Relaxed structures from a DFT study of a free-standing (001) film of 6 cation layers cut from polar orthorhombic (Pca21) HfO2; polar axis c, with 1 × (O replaced by 2 Cl) on each face per 26 Å² cell, faces named by its polarization as cut

They can include metastable forms, forms that only their symmetry keeps from distorting, and reference structures, such as a clean host or a free molecule. Many lattices were held, and may come from another functional. Learned potentials proposed many of the starting structures, and made any amorphous part.

A film (4 Cl, 12 Hf and 22 O atoms), relaxed in r2SCAN+rVV10:
38
Lattice="5.0147 0 0 0 5.2247 0 0 0 31.2" pbc="T T F"
Cl 2.341 0.124 7.005
Cl 0.216 2.626 7.556
O 4.631 5.175 8.813
Hf 1.285 0.827 9.003
Hf 3.998 3.483 9.566
O 2.57 2.067 10.166
O 2.31 4.635 10.168
O 0.125 1.981 10.594
O 4.718 4.369 11.22
Hf 3.571 0.768 11.637
Hf 1.437 3.331 11.699
O 2.979 2.467 12.699
O 2.071 5.086 12.67
O 4.585 0.682 13.432
O 0.529 3.221 13.515
Hf 3.972 2.409 14.497
Hf 1.07 5.035 14.472
O 2.486 1.085 15.356
O 2.557 3.706 15.395
O 0.042 1.2 15.898
O 4.999 3.825 15.888
Hf 1.447 2.5 16.794
Hf 3.573 5.088 16.775
O 2.904 1.552 17.81
O 2.123 4.205 17.871
O 0.348 2.527 18.515
O 4.65 5.084 18.553
Hf 3.966 1.534 19.559
Hf 1.096 4.193 19.644
O 2.4 2.667 20.189
O 2.591 0.193 20.687
O 4.904 2.953 21.022
O 0.086 0.379 21.078
Hf 1.524 1.744 21.744
Hf 3.779 4.288 22.208
O 2.147 3.407 22.564
Cl 2.785 0.854 23.709
Cl 4.854 3.551 24.195

A film (4 Cl, 12 Hf and 22 O atoms), relaxed in r2SCAN+rVV10:
38
Lattice="5.0147 0 0 0 5.2247 0 0 0 30.8" pbc="T T F"
Cl 2.341 0.133 6.996
Cl 0.217 2.636 7.546
O 4.631 5.185 8.804
Hf 1.285 0.838 8.994
Hf 3.998 3.493 9.557
O 2.57 2.078 10.156
O 2.309 4.645 10.159
O 0.125 1.992 10.585
O 4.717 4.378 11.211
Hf 3.57 0.778 11.627
Hf 1.437 3.342 11.689
O 2.981 2.479 12.687
O 2.067 5.1 12.66
O 4.581 0.69 13.422
O 0.53 3.23 13.507
Hf 3.973 2.42 14.485
Hf 1.069 5.042 14.464
O 2.483 1.102 15.349
O 2.563 3.725 15.37
O 0.042 1.202 15.883
O 4.996 3.827 15.885
Hf 1.454 2.501 16.771
Hf 3.571 5.103 16.764
O 2.949 1.607 17.8
O 2.075 4.244 17.822
O 0.439 2.44 18.525
O 4.579 5.035 18.561
Hf 3.963 1.536 19.572
Hf 1.081 4.198 19.604
O 2.537 2.828 20.373
O 2.474 0.262 20.622
O 4.971 2.942 20.895
O 5.005 0.349 21.072
Hf 1.408 1.732 21.87
Hf 3.593 4.122 21.937
O 2.081 3.307 22.726
Cl 2.662 0.589 23.673
Cl 4.723 2.901 23.804

A film (4 Cl, 12 Hf and 22 O atoms), relaxed in r2SCAN+rVV10:
38
Lattice="5.0147 0 0 0 5.2247 0 0 0 31.1" pbc="T T F"
Cl 2.329 1.412 6.99
Cl 0.263 4.102 7.475
O 4.638 1.548 8.618
Hf 1.255 0.666 8.976
Hf 4.013 3.21 9.438
O 2.577 4.576 10.105
O 2.38 1.999 10.162
O 0.068 4.763 10.496
O 4.889 2.289 10.993
Hf 3.588 0.761 11.539
Hf 1.442 3.42 11.623
O 2.144 5.081 12.639
O 2.828 2.417 12.671
O 4.627 0.764 13.309
O 0.366 3.418 13.359
Hf 3.936 2.459 14.387
Hf 1.049 5.095 14.406
O 2.474 1.129 15.292
O 2.526 3.746 15.303
O 0.019 1.259 15.795
O 4.982 3.876 15.806
Hf 1.429 2.546 16.712
Hf 3.556 5.134 16.693
O 2.876 1.59 17.738
O 2.118 4.242 17.789
O 0.322 2.586 18.428
O 4.648 5.146 18.461
Hf 3.949 1.585 19.476
Hf 1.08 4.243 19.56
O 2.382 2.717 20.107
O 2.575 0.242 20.602
O 4.887 3.005 20.937
O 0.07 0.429 20.993
Hf 1.507 1.794 21.66
Hf 3.761 4.338 22.123
O 2.128 3.457 22.482
Cl 2.771 0.905 23.623
Cl 4.835 3.598 24.11

A film (4 Cl, 12 Hf and 22 O atoms), relaxed in r2SCAN+rVV10:
38
Lattice="5.0147 0 0 0 5.2247 0 0 0 31.1" pbc="T T F"
Cl 2.334 1.398 6.983
Cl 0.255 4.093 7.466
O 4.641 1.541 8.618
Hf 1.256 0.652 8.967
Hf 4.01 3.201 9.434
O 2.573 4.565 10.105
O 2.373 1.989 10.156
O 0.067 4.757 10.488
O 4.875 2.288 10.996
Hf 3.585 0.75 11.538
Hf 1.437 3.41 11.62
O 2.153 5.058 12.645
O 2.805 2.389 12.675
O 4.636 0.763 13.299
O 0.348 3.425 13.353
Hf 3.934 2.455 14.378
Hf 1.049 5.083 14.41
O 2.477 1.12 15.323
O 2.525 3.733 15.278
O 0.016 1.256 15.776
O 4.983 3.868 15.822
Hf 1.444 2.518 16.69
Hf 3.574 5.146 16.721
O 2.144 4.177 17.747
O 2.872 1.614 17.8
O 4.702 5.212 18.425
O 0.341 2.542 18.456
Hf 1.056 4.192 19.48
Hf 3.922 1.627 19.561
O 2.632 0.089 20.104
O 2.426 2.845 20.612
O 0.119 0.388 20.944
O 4.934 3.037 20.995
Hf 3.497 4.401 21.666
Hf 1.236 1.725 22.133
O 2.865 0.836 22.482
Cl 2.237 3.509 23.634
Cl 0.157 0.981 24.117

A film (4 Cl, 12 Hf and 22 O atoms), relaxed in r2SCAN+rVV10:
38
Lattice="5.0147 0 0 0 5.2247 0 0 0 30.7" pbc="T T F"
Cl 2.332 1.411 6.978
Cl 0.262 4.105 7.462
O 4.64 1.552 8.607
Hf 1.257 0.668 8.963
Hf 4.015 3.213 9.426
O 2.381 2.002 10.149
O 2.578 4.578 10.094
O 0.069 4.766 10.484
O 4.89 2.291 10.982
Hf 3.589 0.763 11.529
Hf 1.443 3.423 11.612
O 2.142 5.086 12.627
O 2.83 2.42 12.659
O 4.626 0.763 13.299
O 0.369 3.418 13.35
Hf 3.939 2.461 14.376
Hf 1.05 5.093 14.398
O 2.473 1.137 15.289
O 2.533 3.755 15.282
O 0.021 1.253 15.783
O 4.982 3.87 15.806
Hf 1.438 2.538 16.694
Hf 3.558 5.141 16.686
O 2.916 1.631 17.737
O 2.08 4.266 17.749
O 0.409 2.496 18.442
O 4.586 5.093 18.474
Hf 3.949 1.578 19.497
Hf 1.069 4.24 19.526
O 2.523 2.868 20.301
O 2.461 0.3 20.548
O 4.96 2.986 20.818
O 4.992 0.391 20.995
Hf 1.393 1.774 21.799
Hf 3.58 4.163 21.86
O 2.075 3.344 22.658
Cl 2.646 0.624 23.599
Cl 4.714 2.929 23.722

A film (4 Cl, 12 Hf and 22 O atoms), relaxed in r2SCAN+rVV10:
38
Lattice="5.0147 0 0 0 5.2247 0 0 0 30.7" pbc="T T F"
Cl 2.335 1.398 6.981
Cl 0.265 4.092 7.466
O 4.643 1.539 8.611
Hf 1.26 0.655 8.967
Hf 4.018 3.2 9.43
O 2.582 4.566 10.099
O 2.384 1.99 10.152
O 0.072 4.753 10.487
O 4.892 2.279 10.986
Hf 3.592 0.75 11.532
Hf 1.446 3.41 11.615
O 2.143 5.074 12.631
O 2.833 2.407 12.662
O 4.628 0.748 13.302
O 0.373 3.405 13.355
Hf 3.943 2.447 14.378
Hf 1.054 5.081 14.402
O 2.477 1.125 15.297
O 2.537 3.74 15.282
O 0.026 1.243 15.78
O 4.989 3.856 15.813
Hf 1.451 2.524 16.682
Hf 3.57 5.129 16.704
O 2.929 1.636 17.741
O 2.12 4.211 17.769
O 4.636 5.105 18.434
O 0.421 2.477 18.464
Hf 3.939 1.595 19.507
Hf 1.06 4.153 19.526
O 2.49 0.28 20.297
O 2.514 2.86 20.57
O 4.998 0.298 20.835
O 4.991 2.901 20.984
Hf 1.401 1.474 21.817
Hf 3.593 4.315 21.862
O 2.154 5.2 22.711
Cl 2.655 2.673 23.615
Cl 4.761 0.339 23.719
